Relaxed surfaces of InGaAg2O4 (C2/m)

Miller indices refer to the conventional cell with roughly a = 12.6 Å, b = 3.1 Å, c = 5.4 Å, beta = 98.2°. A slab's termination, or an adsorbate's site, needn't be the most stable one. Unless it was free, the lattice is the bulk crystal's, which may come from another functional.

A (111) slab (8 Ag, 4 Ga, 4 In and 16 O atoms), relaxed in r2SCAN:
32
Lattice="6.2837 0 0 0.0445 6.5044 0 0 0 23.4996" pbc="T T F"
O 0.181 0.515 7.26
O 3.037 0.568 7.396
In 4.805 5.985 7.828
Ag 0.127 2.534 7.914
Ag 3.094 2.572 7.896
Ga 1.626 6.008 8.023
O 3.107 4.638 8.245
O 0.137 4.594 8.434
O 1.548 6.281 9.936
O 4.897 6.271 9.956
Ga 0.061 5.013 10.443
In 3.235 4.993 10.415
Ag 1.565 1.787 10.491
Ag 4.83 1.786 10.486
O 1.541 3.811 10.967
O 4.891 3.787 11.058
O 6.272 5.518 12.441
O 3.337 5.494 12.532
Ag 3.269 1.014 13.009
Ag 6.288 1.014 13.013
In 1.644 4.312 13.085
Ga 4.817 4.292 13.056
O 6.265 3.034 13.544
O 3.331 3.024 13.564
O 4.742 4.711 15.066
O 1.772 4.667 15.254
Ga 3.253 3.297 15.477
Ag 1.74 0.229 15.604
Ag 4.707 0.266 15.585
In 0.074 3.32 15.671
O 1.797 2.233 16.104
O 4.654 2.286 16.239

A (10-1) slab (8 Ag, 4 Ga, 4 In and 16 O atoms), relaxed in r2SCAN:
32
Lattice="3.1265 0 0 0 13.0669 0 0 0 23.6127" pbc="T T F"
O 0 7.105 7.223
O 0 0.438 7.468
In 1.563 5.953 7.917
Ag 0 9.093 7.879
Ag 0 2.467 8.003
Ga 1.563 12.531 8.04
O 0 11.153 8.329
O 0 4.532 8.472
O 1.563 12.816 9.946
O 1.563 6.19 10.045
Ag 1.563 1.761 10.51
Ga 0 4.975 10.458
In 0 11.452 10.512
Ag 1.563 8.204 10.574
O 1.563 3.789 10.943
O 1.563 10.19 11.209
O 0 5.49 12.404
O 0 11.89 12.669
Ag 0 7.475 13.039
Ag 0 0.852 13.102
In 1.563 4.227 13.1
Ga 1.563 10.704 13.155
O 0 9.489 13.567
O 0 2.864 13.667
O 1.563 11.147 15.141
O 1.563 4.526 15.284
Ag 1.563 0.145 15.61
Ga 0 3.148 15.573
Ag 1.563 6.586 15.734
In 0 9.726 15.695
O 1.563 2.174 16.145
O 1.563 8.574 16.389

A (010) slab (14 Ag, 7 Ga, 7 In and 28 O atoms), relaxed in r2SCAN:
56
Lattice="5.4507 0 0 -1.6907 12.5142 0 0 0 23.7794" pbc="T T F"
O 3.359 5.304 7.087
O 0.401 7.21 7.087
In 0 0 7.244
O 3.722 1.076 7.29
Ag 3.55 3.188 7.316
Ag 0.21 9.326 7.316
O 0.038 11.438 7.29
Ga 1.88 6.257 7.534
In -0.845 6.257 8.599
Ga 2.725 0 8.698
O 1.073 1.069 8.737
O 2.687 11.445 8.737
Ag 0.999 3.129 8.862
O 1.015 5.198 8.882
O 2.745 7.316 8.882
Ag 2.761 9.385 8.862
In 0 0 10.325
O 3.548 1.015 10.334
Ag 3.623 3.113 10.339
O 3.585 5.217 10.287
O 0.175 7.297 10.287
Ag 0.137 9.401 10.339
O 0.212 11.5 10.334
Ga 1.88 6.257 10.397
Ga 2.725 0 11.89
O 1.03 1.057 11.89
Ag 1.009 3.143 11.89
O 1.071 5.232 11.89
In -0.845 6.257 11.89
O 2.689 7.282 11.89
Ag 2.751 9.371 11.89
O 2.73 11.457 11.89
O 3.548 1.015 13.445
Ag 3.623 3.113 13.44
Ga 1.88 6.257 13.382
Ag 0.137 9.401 13.44
O 0.212 11.5 13.445
In 0 0 13.455
O 3.585 5.217 13.492
O 0.175 7.297 13.492
Ag 0.999 3.129 14.917
O 1.015 5.198 14.898
O 2.745 7.316 14.898
Ag 2.761 9.385 14.917
O 1.073 1.069 15.042
O 2.687 11.445 15.042
Ga 2.725 0 15.081
In -0.845 6.257 15.18
Ga 1.88 6.257 16.245
In 0 0 16.536
O 3.722 1.076 16.489
Ag 3.55 3.188 16.464
Ag 0.21 9.326 16.464
O 0.038 11.438 16.489
O 3.359 5.304 16.692
O 0.401 7.21 16.692
